Relaxed structures: P63/mmc Zr(0001) on Fm-3m ZrB12(100)

15 cells of Zr(0001) on 5 of ZrB12(100), with [25-70] along [01-3]; the film is strained by +2.1% and −1.8% in the plane and −0.2% along its normal. The learned potential PET-MAD placed the film on the substrate, for up to three pairs of terminations. DFT then relaxed up to 6 Å on each side of the interface, with the rest of the substrate held and the rest of the film rigid, and the same atoms of each slab alone.

The interface (B180Zr90), relaxed in r2SCAN+rVV10:
270
Lattice="5.2242 10.4484 0 -10.4484 5.2242 0 0 0 35.84" pbc="T T F"
B -0.255 1.526 7.053
B -6.772 5.499 7.062
B -1.548 5.499 7.062
B -5.48 6.75 7.053
B -0.256 6.75 7.053
B -6.772 10.723 7.062
B -1.548 10.723 7.062
B 3.676 10.723 7.062
B -5.48 11.975 7.053
B -0.255 11.975 7.053
B -5.283 3.155 7.334
B -0.059 3.155 7.334
B -8.419 5.296 7.282
B -3.195 5.296 7.282
B 2.029 5.296 7.282
B -5.283 8.38 7.334
B -0.059 8.38 7.334
B -3.195 10.52 7.282
B 2.029 10.52 7.282
B -5.283 13.604 7.334
Zr -2.573 2.558 7.486
Zr -7.797 7.782 7.486
Zr -2.573 7.782 7.486
Zr 2.651 7.782 7.486
Zr -2.573 13.007 7.486
B -4.232 4.239 8.208
B 0.992 4.239 8.208
B -4.232 9.463 8.208
B 0.992 9.463 8.208
B -4.232 14.687 8.208
B -6.127 4.308 8.287
B -0.902 4.308 8.287
B -9.526 6.114 8.297
B -4.302 6.114 8.297
B 0.922 6.114 8.297
B -6.127 9.532 8.287
B -0.902 9.532 8.287
B 4.322 9.532 8.287
B -4.302 11.338 8.297
B 0.922 11.338 8.297
B -0.831 0.838 8.529
B -6.055 6.062 8.529
B -0.831 6.062 8.529
B -6.055 11.286 8.529
B -0.831 11.286 8.529
B -6.925 3.491 9.583
B -3.484 3.482 9.559
B -1.7 3.491 9.583
B 1.741 3.482 9.559
B -8.715 6.925 9.591
B -3.491 6.925 9.591
B 1.733 6.925 9.591
B -6.925 8.715 9.583
B -3.484 8.707 9.559
B -1.7 8.715 9.583
B 1.741 8.707 9.559
B 3.524 8.715 9.583
B -3.491 12.15 9.591
B 1.733 12.15 9.591
B -3.484 13.931 9.559
B -1.706 1.706 9.685
B -6.93 6.931 9.685
B -1.706 6.931 9.685
B -6.93 12.155 9.685
B -1.706 12.155 9.685
B -4.367 2.624 10.847
B 0.857 2.624 10.847
B -7.847 4.366 10.845
B -2.622 4.366 10.845
Zr -10.441 5.228 10.838
Zr -5.217 5.228 10.838
Zr 0.007 5.228 10.838
B -4.367 7.848 10.847
B 0.857 7.848 10.847
B -7.847 9.59 10.845
B -2.622 9.59 10.845
B 2.602 9.59 10.845
Zr -5.217 10.452 10.838
Zr 0.007 10.452 10.838
B -4.367 13.072 10.847
B -0.825 2.647 10.872
B -7.87 6.048 10.872
B -2.645 6.048 10.872
B 2.579 6.048 10.872
B -6.05 7.872 10.872
B -0.825 7.872 10.872
B -2.645 11.272 10.872
B 2.579 11.272 10.872
B -6.05 13.096 10.872
B -0.825 13.096 10.872
B -1.726 1.726 12.114
B -6.95 3.498 12.114
B -3.498 3.498 12.114
B -1.726 3.498 12.114
B 1.726 3.498 12.114
B -8.723 6.95 12.114
B -6.95 6.95 12.114
B -3.498 6.95 12.114
B -1.726 6.95 12.114
B 1.726 6.95 12.114
B -6.95 8.723 12.114
B -3.498 8.723 12.114
B -1.726 8.723 12.114
B 1.726 8.723 12.114
B 3.498 8.723 12.114
B -6.95 12.174 12.114
B -3.498 12.174 12.114
B -1.726 12.174 12.114
B 1.726 12.174 12.114
B -3.498 13.947 12.114
B -6.091 11.297 13.242
B -0.865 0.864 13.268
B -4.367 4.337 13.309
B -0.912 4.311 13.301
B 0.865 4.296 13.325
B -9.555 6.149 13.335
B -6.065 6.11 13.293
B -0.902 6.079 13.292
B 0.874 6.089 13.285
B -6.106 9.525 13.324
B -4.331 9.578 13.305
B -0.885 9.561 13.33
B 0.908 9.584 13.302
B 4.311 9.572 13.309
B -0.86 11.341 13.31
B -4.328 11.359 13.318
B 0.915 11.368 13.35
B -6.143 4.33 13.374
B -4.3 6.12 13.351
B -4.32 14.79 13.401
Zr 2.547 7.77 14.337
Zr -2.577 12.996 14.322
Zr -2.631 2.637 14.42
Zr -7.785 7.861 14.385
Zr -2.559 7.869 14.389
B 1.761 5.219 14.53
B 0.014 6.974 14.536
B -6.996 10.416 14.514
B -5.261 12.235 14.516
B -0.069 1.704 14.624
B -0.109 3.405 14.575
B -1.801 5.148 14.565
B -3.489 5.159 14.611
B -6.958 5.3 14.618
B -8.655 5.386 14.593
B -5.153 6.979 14.621
B -5.174 8.677 14.587
B 0.037 8.665 14.551
B -3.448 10.483 14.586
B -1.754 10.476 14.589
B 1.82 10.493 14.587
B 3.525 10.46 14.624
B -0.003 12.233 14.627
B -5.382 13.923 14.563
B -5.254 3.495 14.657
B -4.187 14.65 15.586
B 0.966 4.174 15.708
B -1.017 6.189 15.711
B -6.268 11.453 15.684
B 1.09 9.426 15.763
B -0.781 4.458 15.939
B 0.695 5.909 15.862
B -6.184 6.296 15.89
B -4.181 9.486 15.85
B -0.642 9.705 15.918
B -5.909 9.783 15.909
B -4.566 11.211 15.903
B -1.008 11.447 15.899
B -0.957 0.938 15.98
B -4.236 4.208 15.955
B 0.732 11.136 15.993
B -9.687 5.887 16.079
B -4.484 5.935 16.082
B 4.622 9.671 16.114
B -5.958 4.588 16.157
B -3.271 13.637 16.512
B 3.142 7.099 16.71
B -1.895 7.112 16.814
B -8.526 8.495 16.772
B -2.085 12.461 16.849
B -7.068 7.4 16.882
B 2.107 8.503 16.858
B -3.124 8.58 16.91
B -1.944 1.916 16.983
B -3.321 3.146 16.98
B 1.523 6.763 17.033
B -8.593 6.791 17.117
B -3.544 6.972 17.097
B -1.456 8.829 17.103
B -6.884 9.093 17.061
B -3.787 12.164 17.117
B -7.085 3.705 17.219
B 3.86 8.502 17.216
B -1.633 3.616 17.259
B 1.634 11.871 17.265
Zr -5.765 11.221 18.118
Zr -0.201 5.378 18.19
Zr 0.409 9.87 18.196
Zr 0.105 2.089 18.418
Zr 3.315 10.284 18.444
Zr -3.462 5.154 18.459
Zr -5.024 8.226 18.459
Zr -2.673 10.62 18.524
Zr -0.281 13.043 18.456
Zr -4.145 14.149 18.507
Zr -6.917 5.68 18.6
Zr 2.199 7.412 19.046
Zr -7.928 8.796 19.047
Zr -1.963 7.733 19.093
Zr -2.665 2.443 19.26
Zr -5.037 6.605 21.089
Zr -0.834 11.339 21.101
Zr -5.181 15.556 21.058
Zr -7.22 4.003 21.223
Zr -6.071 9.799 21.213
Zr -3.965 12.092 21.237
Zr -4.241 3.565 21.33
Zr 1.182 5.32 21.256
Zr -1.988 5.679 21.289
Zr -8.132 7.043 21.341
Zr 0.212 8.338 21.263
Zr 2.203 10.634 21.34
Zr -0.641 2.845 21.373
Zr 3.616 7.755 21.39
Zr -3.113 9.12 21.36
Zr 0.425 1.453 23.808
Zr -2.71 2.149 23.808
Zr -0.62 4.587 23.808
Zr -3.755 5.284 23.808
Zr -6.889 5.98 23.808
Zr 1.469 7.025 23.808
Zr -1.665 7.722 23.808
Zr -4.8 8.418 23.808
Zr -7.934 9.115 23.808
Zr 3.559 9.463 23.808
Zr 0.425 10.16 23.808
Zr -2.71 10.856 23.808
Zr -5.845 11.553 23.808
Zr -0.62 13.294 23.808
Zr -3.755 13.991 23.808
Zr -0.908 2.744 26.413
Zr -4.043 3.441 26.413
Zr -7.177 4.137 26.413
Zr 1.181 5.182 26.413
Zr -1.953 5.879 26.413
Zr -5.088 6.575 26.413
Zr -8.222 7.272 26.413
Zr 3.271 7.62 26.413
Zr 0.137 8.317 26.413
Zr -2.998 9.013 26.413
Zr -6.132 9.71 26.413
Zr 2.226 10.755 26.413
Zr -0.908 11.451 26.413
Zr -4.043 12.148 26.413
Zr -5.088 15.282 26.413
Zr 0.409 1.448 28.835
Zr -2.726 2.144 28.835
Zr -0.636 4.582 28.835
Zr -3.771 5.279 28.835
Zr -6.905 5.976 28.835
Zr 1.454 7.02 28.835
Zr -1.681 7.717 28.835
Zr -4.816 8.414 28.835
Zr -7.95 9.11 28.835
Zr 3.543 9.458 28.835
Zr 0.409 10.155 28.835
Zr -2.726 10.851 28.835
Zr -5.86 11.548 28.835
Zr -0.636 13.289 28.835
Zr -3.771 13.986 28.835

The strained slab of P63/mmc Zr(0001) alone (Zr75), relaxed in r2SCAN+rVV10:
75
Lattice="5.2242 10.4484 0 -10.4484 5.2242 0 0 0 24" pbc="T T F"
Zr 0.494 1.48 6.991
Zr -2.644 2.177 6.989
Zr -0.553 4.614 6.99
Zr -3.692 5.311 6.991
Zr -6.821 6.01 6.99
Zr 1.535 7.051 6.988
Zr -1.598 7.752 6.989
Zr -4.732 8.444 6.99
Zr -7.868 9.142 6.992
Zr 3.628 9.495 6.991
Zr 0.495 10.186 6.991
Zr -2.64 10.882 6.989
Zr -5.774 11.578 6.99
Zr -0.552 13.321 6.99
Zr -3.692 14.018 6.991
Zr -0.84 2.779 9.386
Zr -3.974 3.476 9.388
Zr -7.108 4.173 9.386
Zr 1.25 5.218 9.388
Zr -1.884 5.915 9.387
Zr -5.019 6.611 9.389
Zr -8.153 7.307 9.389
Zr 3.34 7.654 9.385
Zr 0.207 8.351 9.387
Zr -2.929 9.05 9.387
Zr -6.063 9.744 9.388
Zr 2.296 10.792 9.389
Zr -0.839 11.487 9.387
Zr -3.973 12.183 9.388
Zr -5.018 15.317 9.39
Zr 0.487 1.481 12.002
Zr -2.648 2.178 12.002
Zr -0.558 4.616 12.002
Zr -3.692 5.312 12.002
Zr -6.827 6.009 12.002
Zr 1.532 7.053 12.002
Zr -1.603 7.75 12.002
Zr -4.737 8.447 12.002
Zr -7.872 9.143 12.002
Zr 3.621 9.492 12.002
Zr 0.487 10.188 12.002
Zr -2.648 10.885 12.002
Zr -5.782 11.581 12.002
Zr -0.558 13.323 12.002
Zr -3.692 14.019 12.002
Zr -0.846 2.773 14.607
Zr -3.98 3.469 14.607
Zr -7.115 4.166 14.607
Zr 1.244 5.211 14.607
Zr -1.891 5.907 14.607
Zr -5.025 6.604 14.607
Zr -8.16 7.3 14.607
Zr 3.334 7.648 14.607
Zr 0.199 8.345 14.607
Zr -2.936 9.042 14.607
Zr -6.07 9.738 14.607
Zr 2.289 10.783 14.607
Zr -0.846 11.479 14.607
Zr -3.98 12.176 14.607
Zr -5.025 15.311 14.607
Zr 0.471 1.476 17.029
Zr -2.663 2.173 17.029
Zr -0.574 4.611 17.029
Zr -3.708 5.307 17.029
Zr -6.843 6.004 17.029
Zr 1.516 7.049 17.029
Zr -1.619 7.745 17.029
Zr -4.753 8.442 17.029
Zr -7.888 9.138 17.029
Zr 3.606 9.487 17.029
Zr 0.471 10.183 17.029
Zr -2.663 10.88 17.029
Zr -5.798 11.576 17.029
Zr -0.574 13.318 17.029
Zr -3.708 14.014 17.029

The interface (B180Zr90), relaxed in r2SCAN+rVV10:
270
Lattice="5.2242 10.4484 0 -10.4484 5.2242 0 0 0 35.84" pbc="T T F"
B -6.214 4.23 6.926
B -0.99 4.23 6.926
B -9.45 6.218 6.926
B -4.226 6.218 6.926
B 0.999 6.218 6.926
B -6.214 9.454 6.926
B -0.99 9.454 6.926
B 4.235 9.454 6.926
B -4.226 11.442 6.926
B 0.999 11.442 6.926
B -0.59 0.591 6.996
B -4.633 4.636 6.985
B 0.591 4.636 6.985
B -5.814 5.815 6.996
B -0.59 5.815 6.996
B -4.633 9.86 6.985
B 0.591 9.86 6.985
B -5.814 11.039 6.996
B -0.59 11.039 6.996
B -4.633 15.084 6.985
B -3.261 1.96 7.77
B -1.958 3.268 7.774
B -8.485 7.184 7.77
B -3.261 7.185 7.77
B 1.963 7.185 7.77
B -7.182 8.492 7.774
B -1.958 8.492 7.774
B 3.266 8.492 7.774
B -3.261 12.409 7.77
B -1.958 13.716 7.774
B -1.579 1.582 7.977
B -3.643 3.642 7.969
B 1.581 3.642 7.969
B -6.803 6.807 7.977
B -1.579 6.807 7.977
B -3.643 8.866 7.969
B 1.581 8.866 7.969
B -6.803 12.031 7.977
B -1.579 12.031 7.977
B -3.643 14.091 7.969
B -4.372 2.583 9.184
B -0.846 2.639 9.185
B 0.852 2.583 9.184
B -7.816 4.377 9.185
B -2.592 4.377 9.185
B -7.867 6.074 9.184
B -2.642 6.074 9.184
B 2.582 6.074 9.184
B -4.372 7.808 9.184
B 0.852 7.808 9.184
B -6.07 7.863 9.185
B -0.846 7.863 9.185
B -7.816 9.601 9.185
B -2.592 9.601 9.185
B 2.632 9.601 9.185
B -2.642 11.299 9.184
B 2.582 11.299 9.184
B -4.372 13.032 9.184
B -6.07 13.088 9.185
B -0.846 13.088 9.185
Zr -5.223 5.222 9.426
Zr 0.002 5.222 9.426
Zr -5.223 10.446 9.426
Zr 0.002 10.446 9.426
Zr -5.223 15.67 9.426
B -6.939 3.511 10.446
B -1.714 3.511 10.446
B -8.731 6.939 10.449
B -3.506 6.939 10.449
B 1.718 6.939 10.449
B -6.939 8.736 10.446
B -1.714 8.736 10.446
B 3.51 8.736 10.446
B -3.506 12.164 10.449
B 1.718 12.164 10.449
B -1.737 1.74 10.459
B -3.484 3.483 10.463
B 1.741 3.483 10.463
B -6.961 6.964 10.459
B -1.737 6.964 10.459
B -3.484 8.707 10.463
B 1.741 8.707 10.463
B -6.961 12.188 10.459
B -1.737 12.188 10.459
B -3.484 13.931 10.463
B -0.886 0.886 11.662
B -6.111 4.338 11.662
B -4.338 4.338 11.662
B -0.886 4.338 11.662
B 0.886 4.338 11.662
B -9.562 6.111 11.662
B -6.111 6.111 11.662
B -4.338 6.111 11.662
B -0.886 6.111 11.662
B 0.886 6.111 11.662
B -6.11 9.562 11.662
B -4.338 9.562 11.662
B -0.886 9.562 11.662
B 0.886 9.562 11.662
B 4.338 9.562 11.662
B -6.11 11.335 11.662
B -4.338 11.335 11.662
B -0.886 11.335 11.662
B 0.886 11.335 11.662
B -4.338 14.786 11.662
Zr -2.621 2.599 12.619
Zr 2.56 7.8 12.807
Zr -7.9 7.948 12.85
Zr -2.549 7.92 12.793
B 0.035 1.803 12.891
B -5.253 3.41 12.886
B -0.045 3.488 12.931
B 1.813 5.261 12.878
B 0.006 7.004 12.896
B -5.212 8.603 12.922
B -0.023 8.662 12.886
B -3.455 10.414 12.909
B -1.787 10.411 12.892
B 3.436 10.406 12.904
B 1.747 10.499 12.934
B 0.046 12.176 12.941
Zr -2.538 12.939 12.905
B -8.707 5.188 13.049
B -1.752 5.213 12.952
B -3.459 5.325 12.962
B -6.962 10.515 12.952
B -5.288 12.248 12.954
B -5.195 13.974 13.035
B -6.96 5.291 13.06
B -5.234 6.873 13.067
B -1.039 1.052 14.054
B -4.201 4.163 14.074
B 0.937 4.393 14.086
B 0.977 6.172 14.125
B -0.944 9.495 14.139
B 0.842 9.538 14.106
B -4.326 11.318 14.134
B -0.901 11.254 14.117
B -0.863 6.163 14.161
B -6.095 9.522 14.155
B -4.31 9.451 14.164
B -6.047 4.205 14.261
B -0.818 4.401 14.259
B -9.691 6.169 14.28
B 4.317 9.724 14.315
B 0.845 11.29 14.27
B -6.079 11.403 14.295
B -4.313 5.932 14.474
B -6.112 5.989 14.542
B -4.342 14.836 14.471
B -2.022 2.055 15.03
B -3.198 3.172 15.035
B 1.764 3.556 15.255
B -6.909 8.627 15.337
B 1.688 8.752 15.286
B -1.734 11.991 15.33
B -3.498 12.191 15.289
B -1.718 6.932 15.404
B 1.878 6.98 15.371
B -8.83 7.071 15.45
B -3.512 8.549 15.431
B -1.765 8.672 15.444
B -1.68 13.731 15.436
B 3.4 8.893 15.5
B -1.547 3.61 15.682
B 1.591 12.053 15.72
B -6.758 12.279 15.754
B -3.513 13.972 15.848
B -3.475 6.668 15.915
B -6.958 6.798 15.938
Zr 0.278 5.355 16.262
Zr -0.221 10.243 16.314
Zr -5.195 10.341 16.275
Zr -0.628 0.714 16.375
Zr -4.774 4.419 16.352
B 0.907 7.914 16.491
B -7.799 9.536 16.483
B -2.767 11.25 16.487
B -0.783 7.694 16.65
B 1.112 3.021 16.802
B 2.729 6.06 16.793
B -2.847 9.521 16.759
B -1.072 12.629 16.83
B -4.207 7.949 16.943
B -6.286 8.179 16.929
B 2.14 9.326 16.88
B -4.003 12.548 16.899
B -7.288 3.733 17.043
B -1.946 6.331 17.002
B -8.526 6.562 17.013
B 3.903 8.588 17.068
B -1.942 4.524 17.155
B 1.935 11.14 17.236
B -0.647 3.286 17.26
B 0.644 12.384 17.265
Zr -4.026 14.571 18.38
Zr -6.672 6.301 18.498
Zr -2.633 2.657 18.663
Zr -3.656 5.888 18.692
Zr 1.462 7.509 18.725
Zr -7.848 9.594 18.734
Zr -5.948 12.08 18.68
Zr -1.805 8.311 18.831
Zr -2.795 11.386 18.762
Zr 0.575 1.931 18.976
Zr -5.865 3.314 19.013
Zr -4.842 8.925 19.036
Zr 3.41 9.977 18.996
Zr -0.722 5.184 19.142
Zr 0.376 10.751 19.225
Zr -3.954 4.013 21.364
Zr -7.314 4.757 21.381
Zr -10.317 5.337 21.44
Zr 1.262 5.707 21.431
Zr -5.126 6.987 21.383
Zr -8.11 7.852 21.426
Zr 3.238 8.153 21.422
Zr 0.135 8.71 21.409
Zr -4.088 12.775 21.357
Zr -0.904 3.211 21.486
Zr -2.056 6.523 21.493
Zr -2.93 9.593 21.463
Zr -6.145 10.338 21.457
Zr 2.22 11.377 21.51
Zr -1.007 12.075 21.576
Zr 0.389 2 23.991
Zr -2.745 2.696 23.991
Zr -5.88 3.393 23.991
Zr -0.656 5.134 23.991
Zr -3.79 5.831 23.991
Zr -6.925 6.527 23.991
Zr 1.434 7.572 23.991
Zr -1.701 8.269 23.991
Zr -4.835 8.965 23.991
Zr -7.97 9.662 23.991
Zr 3.524 10.01 23.991
Zr 0.389 10.707 23.991
Zr -2.745 11.403 23.991
Zr -5.88 12.1 23.991
Zr -3.79 14.538 23.991
Zr -0.943 3.291 26.596
Zr -4.078 3.988 26.596
Zr -7.213 4.684 26.596
Zr -10.347 5.381 26.596
Zr 1.146 5.729 26.596
Zr -1.988 6.426 26.596
Zr -5.123 7.122 26.596
Zr -8.258 7.819 26.596
Zr 3.236 8.167 26.596
Zr 0.101 8.864 26.596
Zr -3.033 9.56 26.596
Zr -6.168 10.257 26.596
Zr 2.191 11.302 26.596
Zr -0.944 11.998 26.596
Zr -4.078 12.695 26.596
Zr 0.373 1.995 29.017
Zr -2.761 2.691 29.017
Zr -5.896 3.388 29.017
Zr -0.671 5.129 29.017
Zr -3.806 5.826 29.017
Zr -6.941 6.522 29.017
Zr 1.418 7.567 29.017
Zr -1.716 8.264 29.017
Zr -4.851 8.96 29.017
Zr -7.985 9.657 29.017
Zr 3.508 10.005 29.017
Zr 0.373 10.702 29.017
Zr -2.761 11.398 29.017
Zr -5.896 12.095 29.017
Zr -3.806 14.533 29.017
